Relaxed structures: Cmc21 MoP2(010) on F-43m BP(100)

4 cells of MoP2(010) on 6 of BP(100), with [100] along [01-1]; the film is strained by +1.4% and −3.8% in the plane and +0.7% along its normal. The learned potential PET-MAD placed the film on the substrate, for up to three pairs of terminations. DFT then relaxed up to 6 Å on each side of the interface, with the rest of the substrate held and the rest of the film rigid, and the same atoms of each slab alone.

The strained slab of Cmc21 MoP2(010) alone (24 Mo and 48 P atoms), relaxed in r2SCAN+rVV10:
72
Lattice="0 6.4021 0 -9.6031 -3.201 0 0 0 30.24" pbc="T T F"
P -7.036 -1.607 7.156
P -7.036 1.594 7.156
P -2.234 1.594 7.156
P -2.234 4.795 7.156
Mo -5.71 -0.008 8.515
Mo -0.908 -0.008 8.515
Mo -5.71 3.193 8.515
Mo -0.908 3.193 8.515
P -8.607 -1.609 8.665
P -8.607 1.592 8.665
P -3.806 1.592 8.665
P -3.806 4.793 8.665
P -6.203 -1.611 10.312
P -6.203 1.59 10.312
P -1.402 1.59 10.312
P -1.402 4.792 10.312
Mo -8.056 -0.01 10.525
Mo -3.254 -0.01 10.525
Mo -8.056 3.191 10.525
Mo -3.254 3.191 10.525
P -9.476 -1.611 11.789
P -9.476 1.59 11.789
P -4.675 1.59 11.789
P -4.675 4.791 11.789
P -7.1 -0.021 12.838
P -2.298 -0.021 12.838
P -7.1 3.18 12.838
P -2.298 3.18 12.838
Mo -5.664 -1.601 14.076
Mo -5.664 1.6 14.076
Mo -0.862 1.6 14.076
Mo -0.862 4.801 14.076
P -8.623 0.007 14.34
P -3.822 0.007 14.34
P -8.623 3.208 14.34
P -3.822 3.208 14.34
P -6.221 0.006 15.896
P -1.42 0.007 15.896
P -6.221 3.208 15.896
P -1.42 3.208 15.896
Mo -8.064 -1.603 16.161
Mo -8.064 1.598 16.161
Mo -3.262 1.598 16.161
Mo -3.262 4.799 16.161
P -9.501 -0.019 17.399
P -4.699 -0.019 17.399
P -9.501 3.182 17.399
P -4.699 3.182 17.399
P -7.075 -1.614 18.448
P -7.075 1.587 18.448
P -2.273 1.587 18.448
P -2.273 4.788 18.448
Mo -5.663 -0.013 19.696
Mo -0.862 -0.013 19.696
Mo -5.663 3.188 19.696
Mo -0.862 3.188 19.696
P -8.613 -1.613 19.926
P -8.613 1.588 19.926
P -3.812 1.588 19.926
P -3.812 4.789 19.926
P -6.199 -1.615 21.613
P -6.199 1.586 21.613
P -1.398 1.586 21.613
P -1.398 4.787 21.613
Mo -8.082 -0.011 21.663
Mo -3.28 -0.011 21.663
Mo -8.082 3.19 21.663
Mo -3.28 3.19 21.663
P -9.389 -1.619 23.073
P -9.389 1.582 23.073
P -4.587 1.582 23.073
P -4.587 4.783 23.073

The interface (60 B, 24 Mo and 108 P atoms), relaxed in r2SCAN+rVV10:
192
Lattice="0 6.4021 0 -9.6031 -3.201 0 0 0 53.76" pbc="T T F"
P -6.401 -1.608 7.167
P -3.2 1.593 7.167
P 0.001 4.794 7.167
B -7.53 -1.601 8.636
B -5.274 -1.599 8.64
B -8.475 1.602 8.64
B -4.329 1.6 8.636
B -2.072 1.602 8.64
B -1.128 4.801 8.636
P -8.001 0 9.614
P -4.801 0 9.616
P -1.599 0 9.614
P -8.002 3.201 9.616
P -4.8 3.201 9.614
P -1.599 3.201 9.616
B -9.602 -3.157 10.77
B -9.602 -0.045 10.771
B -6.401 0.044 10.77
B -3.2 -0.045 10.771
B -6.401 3.156 10.771
B -3.2 3.245 10.77
P -6.401 -1.601 11.882
P -6.402 1.599 11.921
P -3.2 1.6 11.882
P 0 1.599 11.921
P -3.201 4.801 11.921
P 0.001 4.801 11.882
B -8.003 -1.601 13.033
B -4.802 -1.6 13.033
B -8.003 1.6 13.033
B -4.802 1.601 13.033
B -1.601 1.601 13.033
B -1.601 4.802 13.033
P -8.003 0 14.165
P -4.802 0 14.165
P -1.601 0 14.165
P -8.003 3.201 14.165
P -4.802 3.201 14.165
P -1.601 3.201 14.165
B -6.402 0 15.297
B -3.201 0 15.297
B 0 0 15.297
B -6.402 3.201 15.297
B -3.201 3.201 15.297
B 0 3.201 15.297
P -6.402 -1.601 16.428
P -6.402 1.6 16.428
P -3.201 1.601 16.428
P 0 1.601 16.428
P -3.201 4.802 16.428
P 0 4.802 16.428
B -8.003 -1.601 17.56
B -4.802 -1.601 17.56
B -8.003 1.6 17.56
B -4.802 1.601 17.56
B -1.601 1.601 17.56
B -1.601 4.802 17.56
P -8.003 0 18.692
P -4.802 0 18.692
P -1.601 0 18.692
P -8.003 3.201 18.692
P -4.802 3.201 18.692
P -1.601 3.201 18.692
B -6.402 0 19.824
B -3.201 0 19.824
B 0 0 19.824
B -6.402 3.201 19.824
B -3.201 3.201 19.824
B 0 3.201 19.824
P -6.402 -1.601 20.955
P -6.402 1.6 20.955
P -3.201 1.601 20.955
P 0 1.601 20.955
P -3.201 4.802 20.955
P 0 4.802 20.955
B -8.003 -1.601 22.087
B -4.802 -1.601 22.087
B -8.003 1.6 22.087
B -4.802 1.601 22.087
B -1.601 1.601 22.087
B -1.601 4.802 22.087
P -8.003 0 23.219
P -4.802 0 23.219
P -1.601 0 23.219
P -8.003 3.201 23.219
P -4.802 3.201 23.219
P -1.601 3.201 23.219
B -6.392 -0.005 24.349
B -0.01 0.007 24.342
B -6.391 3.205 24.347
B -0.008 3.195 24.348
B -3.205 0.004 24.36
B -3.204 3.199 24.365
P -0.012 4.807 25.449
P -6.37 -1.603 25.499
P -6.395 1.602 25.461
P -3.226 1.597 25.517
P -0.02 1.596 25.502
P -3.193 4.808 25.492
B -8.01 1.609 26.523
B -7.991 -1.61 26.593
B -4.849 1.593 26.646
B -1.585 4.822 26.594
B -1.635 1.61 26.672
B -4.75 4.791 26.668
P -8.034 0.049 27.655
P -8 3.146 27.703
P -4.797 0.001 27.831
P -1.59 -0.036 27.801
P -4.79 3.176 27.823
P -1.615 3.278 27.778
B -9.545 -3.141 28.802
B -9.586 -0.004 28.756
B -6.529 -0.033 28.837
B -6.456 3.057 28.843
B -3.151 -0.066 28.997
B -3.164 3.292 28.982
P -5.985 1.48 29.828
P -9.321 -1.534 29.906
P -3.954 4.818 29.871
P -7.199 -0.754 30.5
P -2.273 0.171 30.763
P -2.284 3.089 30.75
P -6.891 3.331 30.762
Mo -0.819 4.821 31.891
Mo -5.48 -1.571 32.007
Mo -0.751 1.639 32.061
Mo -5.553 1.655 32.116
P -8.495 0.09 32.153
P -8.566 3.182 32.198
P -3.722 0.097 32.304
P -3.712 3.159 32.31
P -6.075 -0.005 33.816
P -1.269 -0.006 33.803
P -6.075 3.308 33.848
P -1.262 3.269 33.806
Mo -7.932 -1.566 34.036
Mo -7.916 1.631 34.017
Mo -3.114 1.627 34.115
Mo -3.106 4.833 34.061
P -9.334 0.038 35.299
P -4.55 0.02 35.326
P -9.337 3.228 35.298
P -4.541 3.242 35.335
P -6.956 -1.578 36.365
P -6.956 1.623 36.365
P -2.154 1.623 36.365
P -2.154 4.824 36.365
Mo -5.52 0.042 37.603
Mo -0.718 0.042 37.603
Mo -5.52 3.243 37.603
Mo -0.718 3.243 37.603
P -8.479 -1.551 37.868
P -8.479 1.65 37.868
P -3.678 1.65 37.868
P -3.678 4.851 37.868
P -6.077 -1.551 39.423
P -6.077 1.65 39.423
P -1.276 1.65 39.423
P -1.276 4.851 39.423
Mo -7.92 0.04 39.688
Mo -3.119 0.04 39.688
Mo -7.92 3.241 39.688
Mo -3.119 3.241 39.688
P -9.357 -1.577 40.926
P -9.357 1.624 40.926
P -4.555 1.624 40.926
P -4.555 4.825 40.926
P -6.931 0.03 41.975
P -2.129 0.03 41.975
P -6.931 3.231 41.975
P -2.129 3.231 41.975
Mo -5.519 -1.57 43.224
Mo -5.519 1.631 43.224
Mo -0.718 1.631 43.224
Mo -0.718 4.832 43.224
P -8.47 0.031 43.453
P -3.668 0.031 43.453
P -8.47 3.232 43.453
P -3.668 3.232 43.453
P -6.055 0.029 45.14
P -1.254 0.029 45.14
P -6.055 3.23 45.14
P -1.254 3.23 45.14
Mo -7.938 -1.568 45.19
Mo -7.938 1.633 45.19
Mo -3.136 1.633 45.19
Mo -3.136 4.834 45.19
P -9.245 0.025 46.6
P -4.443 0.025 46.6
P -9.245 3.226 46.6
P -4.443 3.226 46.6
